Relaxed structures from a DFT study of the aqueous equilibrium [Pd(OH)3(H2O)3]⁺ ⇌ [Pd(OH)4(H2O)2] + H⁺

They can include metastable forms and fragments. Learned potentials proposed many of the starting structures.

A dissolved species (9 H, 6 O and 1 Pd atoms, charge +1, singlet), relaxed in B3LYP-D4 in a continuum of water:
16
pbc="F F F"
Pd -0.126 0.115 -0.026
O 1.303 -1.246 -0.778
O -0.712 -1.291 1.441
O -1.423 1.324 0.728
O -1.432 -0.586 -1.259
O 0.419 1.453 -1.301
O 1.346 0.802 1.322
H 1.773 -0.845 -1.533
H 0.036 -1.838 1.746
H -1.386 2.119 0.164
H -0.143 1.303 -2.082
H -2.239 -0.064 -1.097
H 2.093 1.218 0.853
H 0.879 -2.049 -1.133
H -1.36 -1.917 1.068
H 0.972 1.503 1.888

A dissolved species (9 H, 6 O and 1 Pd atoms, charge +1, singlet), relaxed in B3LYP-D4 in a continuum of water:
16
pbc="F F F"
Pd 0.073 0.091 -0.085
O -1.313 -1.362 -0.744
O 0.896 -1.383 1.188
O 1.405 1.324 0.562
O 1.21 -0.411 -1.557
O -0.737 1.48 -1.146
O -1.275 0.572 1.472
H -2.23 -1.096 -0.546
H -1.276 -1.471 -1.712
H 1.832 -1.195 1.386
H 0.889 -2.262 0.766
H 1.21 2.165 0.109
H 2.005 0.146 -1.464
H -0.284 1.436 -2.007
H -0.862 0.457 2.347
H -1.542 1.508 1.43

A dissolved species (9 H, 6 O and 1 Pd atoms, charge +1, singlet), relaxed in B3LYP-D4 in a continuum of water:
16
pbc="F F F"
Pd 0.045 0.119 -0.084
O 1.69 1.116 0.028
O -1.794 -0.925 -0.079
O 1.02 -1.727 0.25
O -0.127 0.314 2.015
O -0.945 1.741 -0.402
O 0.296 -0.136 -1.977
H 1.691 -1.651 0.954
H -2.397 -0.583 -0.764
H -0.27 2.444 -0.44
H -0.118 0.642 -2.395
H 0.088 1.221 2.299
H 2.026 1.153 -0.886
H -1.672 -1.869 -0.287
H -1.042 0.157 2.313
H 1.508 -2.015 -0.544

A dissolved species (9 H, 6 O and 1 Pd atoms, charge +1, singlet), relaxed in B3LYP-D4 in a continuum of water:
16
pbc="F F F"
Pd 0.09 0.11 -0.064
O 1.725 1.126 0.031
O -1.702 -1.01 -0.074
O 1.116 -1.682 0.388
O -0.117 0.423 2.018
O -0.919 1.706 -0.45
O 0.368 -0.216 -1.943
H 2.037 -1.481 0.64
H -2.481 -0.425 -0.046
H -0.253 2.416 -0.51
H -0.09 0.514 -2.398
H -0.474 1.315 2.185
H 2.055 1.161 -0.886
H -1.78 -1.504 -0.911
H -0.759 -0.193 2.417
H 1.185 -2.259 -0.396

A dissolved species with 12 outer waters (33 H, 18 O and 1 Pd atoms, charge +1, singlet), relaxed in B3LYP-D4 in a continuum of water:
52
pbc="F F F"
Pd 0.016 0.963 -0.888
O 1.544 2.171 -0.832
O -1.64 -0.325 -0.84
O 1.318 -0.63 -0.722
O -0.2 1.248 1.144
O -1.156 2.49 -1.237
O 0.206 0.707 -2.825
H 1.947 -0.597 0.055
H -2.485 0.207 -0.872
H -0.896 3.176 -0.577
H -0.325 1.416 -3.229
H -1.188 1.297 1.405
H 2.107 1.94 -1.604
H -1.606 -0.913 -1.659
H 0.172 0.491 1.686
H 0.9 -1.547 -0.739
O -3.554 1.499 -0.759
H -4.263 1.647 -1.402
H -2.777 2.064 -1.029
O 3.019 -0.545 1.329
H 3.865 -1.009 1.244
H 3.218 0.43 1.399
O -1.359 -2.14 1.286
H -0.606 -1.762 1.794
H -1.527 -1.469 0.59
O 0.68 -0.797 2.605
H 1.624 -0.85 2.318
H 0.688 -0.647 3.562
O -1.073 -1.779 -2.944
H -0.489 -1.018 -3.159
H -0.523 -2.373 -2.388
O 2.179 -4.962 -0.496
H 1.962 -5.803 -0.928
H 2.331 -5.197 0.433
O -2.68 1.412 1.89
H -3.198 1.463 1.06
H -2.937 0.551 2.304
O 3.081 2.116 1.369
H 2.512 2.173 0.554
H 3.896 2.591 1.149
O -3.227 -1.04 3.004
H -2.636 -1.562 2.409
H -4.121 -1.372 2.832
O 0.269 -3.031 -0.837
H 0.927 -3.754 -0.689
H -0.321 -3.011 -0.053
O -0.302 4.147 0.885
H -0.053 3.308 1.314
H -1.029 4.492 1.425
O 2.847 1.232 -3.202
H 1.892 0.985 -3.264
H 2.974 1.92 -3.872

A dissolved species with 12 outer waters (33 H, 18 O and 1 Pd atoms, charge +1, singlet), relaxed in B3LYP-D4 in a continuum of water:
52
pbc="F F F"
Pd -0.85 0.964 -0.563
O 0.213 2.574 -0.344
O -2.104 -0.705 -0.72
O 0.636 -0.238 0.129
O -1.427 1.213 1.405
O -2.312 2.071 -1.226
O -0.207 0.701 -2.391
H 1.576 0.09 0.045
H -1.799 -1.255 -1.493
H -2.024 2.988 -1.07
H -0.646 1.374 -2.94
H -2.387 0.923 1.563
H 0.68 2.778 -1.19
H -1.99 -1.295 0.079
H -0.878 0.613 1.984
H 0.594 -1.193 -0.187
O 3.183 0.459 0.29
H 3.205 -0.17 1.044
H 3.013 1.341 0.708
O -0.856 -1.892 -2.798
H -1.294 -2.121 -3.632
H -0.534 -0.962 -2.899
O 2.559 0.703 -2.535
H 2.877 0.536 -1.627
H 1.579 0.61 -2.473
O -0.111 -0.634 2.935
H -0.617 -1.356 2.488
H -0.377 -0.666 3.867
O -4.835 1.593 -0.422
H -5.225 0.981 -1.064
H -3.915 1.769 -0.754
O 1.817 3.363 -2.493
H 2.266 2.486 -2.561
H 2.483 3.961 -2.122
O -1.487 -2.358 1.292
H -0.78 -2.748 0.723
H -2.066 -3.089 1.557
O 0.492 -2.766 -0.499
H 1.411 -3.099 -0.34
H 0.275 -2.8 -1.45
O 2.973 -3.278 0.424
H 2.859 -2.648 1.175
H 3.116 -4.144 0.837
O 2.589 -1.327 2.369
H 3.06 -1.425 3.21
H 1.662 -1.09 2.608
O -3.895 0.503 1.855
H -4.356 0.826 1.035
H -3.967 -0.464 1.824
O 2.31 2.831 1.316
H 2.04 2.752 2.243
H 1.474 2.72 0.789

A dissolved species with 12 outer waters (33 H, 18 O and 1 Pd atoms, charge +1, singlet), relaxed in B3LYP-D4 in a continuum of water:
52
pbc="F F F"
Pd 1.037 0.221 0.809
O 2.874 0.776 1.246
O -0.87 -0.434 0.489
O 1.572 -1.802 0.758
O 0.646 -0.018 2.829
O 0.483 2.082 0.936
O 1.405 0.413 -1.111
H 2.489 -1.891 1.161
H -1.583 0.286 0.488
H 1.307 2.572 1.102
H 0.616 0.822 -1.547
H 1.304 0.528 3.352
H 3.248 1.246 0.464
H -0.98 -1.019 -0.324
H -0.266 0.375 3.015
H 1.648 -2.101 -0.188
O 3.953 -1.605 1.882
H 3.791 -0.651 1.668
H 4.705 -1.873 1.332
O 2.583 1.503 3.825
H 3.223 1.045 4.392
H 2.924 1.396 2.903
O -1.734 1.046 3.262
H -2.32 0.491 3.8
H -2.2 1.162 2.403
O -4.604 0.227 -0.98
H -3.994 0.043 -1.735
H -5.276 0.828 -1.335
O -2.261 -4.385 -0.533
H -1.737 -4.734 0.207
H -3.136 -4.215 -0.15
O -1.342 3.272 -0.669
H -0.611 2.942 -0.091
H -1.18 2.774 -1.502
O -2.676 -0.306 -2.88
H -2.169 -1.06 -2.479
H -2.946 -0.603 -3.762
O -0.635 1.499 -2.663
H -1.381 0.873 -2.839
H -0.295 1.758 -3.532
O -1.183 -2.082 -1.533
H -0.262 -2.269 -1.824
H -1.553 -2.928 -1.179
O 3.582 1.989 -1.188
H 4.305 1.538 -1.648
H 2.778 1.435 -1.358
O 1.531 -2.115 -1.905
H 1.589 -1.124 -1.829
H 2.239 -2.406 -2.498
O -2.75 1.353 0.667
H -3.501 0.999 0.125
H -2.388 2.127 0.165
